Relaxed crystal structures

RhPdGa (Pnma), relaxed in r2SCAN:
{"group": "Pnma", "cell": {"a": 5.341, "b": 4.177, "c": 7.6}, "sites": [["Pd", "4c", 0.024, 0.25, 0.7193], ["Rh", "4c", 0.1783, 0.25, 0.071], ["Ga", "4c", 0.7049, 0.25, 0.0967]]}

RhPtGa (Pnma), relaxed in r2SCAN:
{"group": "Pnma", "cell": {"a": 5.378, "b": 4.106, "c": 7.758}, "sites": [["Pt", "4c", 0.0364, 0.25, 0.7176], ["Rh", "4c", 0.1657, 0.25, 0.0695], ["Ga", "4c", 0.695, 0.25, 0.0995]]}

RhPtGa (Pnma), relaxed in r2SCAN:
{"group": "Pnma", "cell": {"a": 5.441, "b": 4.053, "c": 7.778}, "sites": [["Rh", "4c", 0.0389, 0.25, 0.716], ["Pt", "4c", 0.1666, 0.25, 0.0682], ["Ga", "4c", 0.6893, 0.25, 0.1035]]}

Rh2PtGa (I4/mcm), relaxed in r2SCAN:
{"group": "I4/mcm", "cell": {"a": 5.276, "c": 8.171}, "sites": [["Pt", "4a", 0, 0, 0.25], ["Ga", "4b", 0, 0.5, 0.25], ["Rh", "8h", 0.193, 0.693, 0]]}

Rh6Ga3Si (Pmn21), relaxed in r2SCAN:
{"group": "Pmn2_1", "cell": {"a": 4.077, "b": 5.247, "c": 12.62}, "sites": [["Rh", "2a", 0, 0.9075, 0.046], ["Rh", "2a", 0, 0.5531, 0.2249], ["Rh", "2a", 0, 0.253, 0.8641], ["Rh", "2a", 0, 0.4171, 0.4503], ["Rh", "2a", 0, 0.0545, 0.263], ["Rh", "2a", 0, 0.7356, 0.629], ["Ga", "2a", 0, 0.7296, 0.8356], ["Ga", "2a", 0, 0.9239, 0.448], ["Ga", "2a", 0, 0.2144, 0.6591], ["Si", "2a", 0, 0.4211, 0.0445]]}

RuRh4Ga2As (Pbam), relaxed in r2SCAN:
{"group": "Pbam", "cell": {"a": 5.354, "b": 10.187, "c": 4.058}, "sites": [["Ru", "2a", 0, 0, 0], ["Rh", "4g", 0.1382, 0.273, 0], ["Rh", "4h", 0.1617, 0.6062, 0.5], ["Ga", "4h", 0.1183, 0.854, 0.5], ["As", "2c", 0, 0.5, 0]]}

Rh5Ga2Sn (Pbam), relaxed in r2SCAN:
{"group": "Pbam", "cell": {"a": 5.376, "b": 10.366, "c": 4.195}, "sites": [["Rh", "2a", 0, 0, 0], ["Rh", "4g", 0.1489, 0.2665, 0], ["Rh", "4h", 0.1737, 0.6152, 0.5], ["Ga", "4h", 0.1365, 0.8602, 0.5], ["Sn", "2c", 0, 0.5, 0]]}

Rh8Cu3Ga5 (Pm-3m), relaxed in r2SCAN:
{"group": "Pm-3m", "cell": {"a": 5.95}, "sites": [["Ga", "1a", 0, 0, 0], ["Ga", "1b", 0.5, 0.5, 0.5], ["Ga", "3d", 0.5, 0, 0], ["Cu", "3c", 0, 0.5, 0.5], ["Rh", "8g", 0.249, 0.249, 0.249]]}

Rh4CuGa3 (Im-3m), relaxed in r2SCAN:
{"group": "Im-3m", "cell": {"a": 5.964}, "sites": [["Cu", "2a", 0, 0, 0], ["Ga", "6b", 0, 0.5, 0.5], ["Rh", "8c", 0.25, 0.25, 0.25]]}

Rh5Cu2Ga3 (R-3m), relaxed in r2SCAN:
{"group": "R-3m", "cell": {"a": 4.202, "c": 25.803}, "sites": [["Ga", "3a", 0, 0, 0], ["Ga", "6c", 0, 0, 0.203], ["Cu", "6c", 0, 0, 0.4001], ["Rh", "6c", 0, 0, 0.1017], ["Rh", "6c", 0, 0, 0.3005], ["Rh", "3b", 0, 0, 0.5]]}

Rh3CuGa2 (P-3m1), relaxed in PBE:
{"group": "P-3m1", "cell": {"a": 4.248, "c": 5.232}, "sites": [["Cu", "1a", 0, 0, 0], ["Ga", "2d", "1/3", "2/3", 0.685], ["Rh", "1b", 0, 0, 0.5], ["Rh", "2d", "1/3", "2/3", 0.178]]}

Rh3CuGa2 (P-3m1), relaxed in PBEsol:
{"group": "P-3m1", "cell": {"a": 4.189, "c": 5.157}, "sites": [["Cu", "1a", 0, 0, 0], ["Ga", "2d", "1/3", "2/3", 0.6839], ["Rh", "1b", 0, 0, 0.5], ["Rh", "2d", "1/3", "2/3", 0.1769]]}
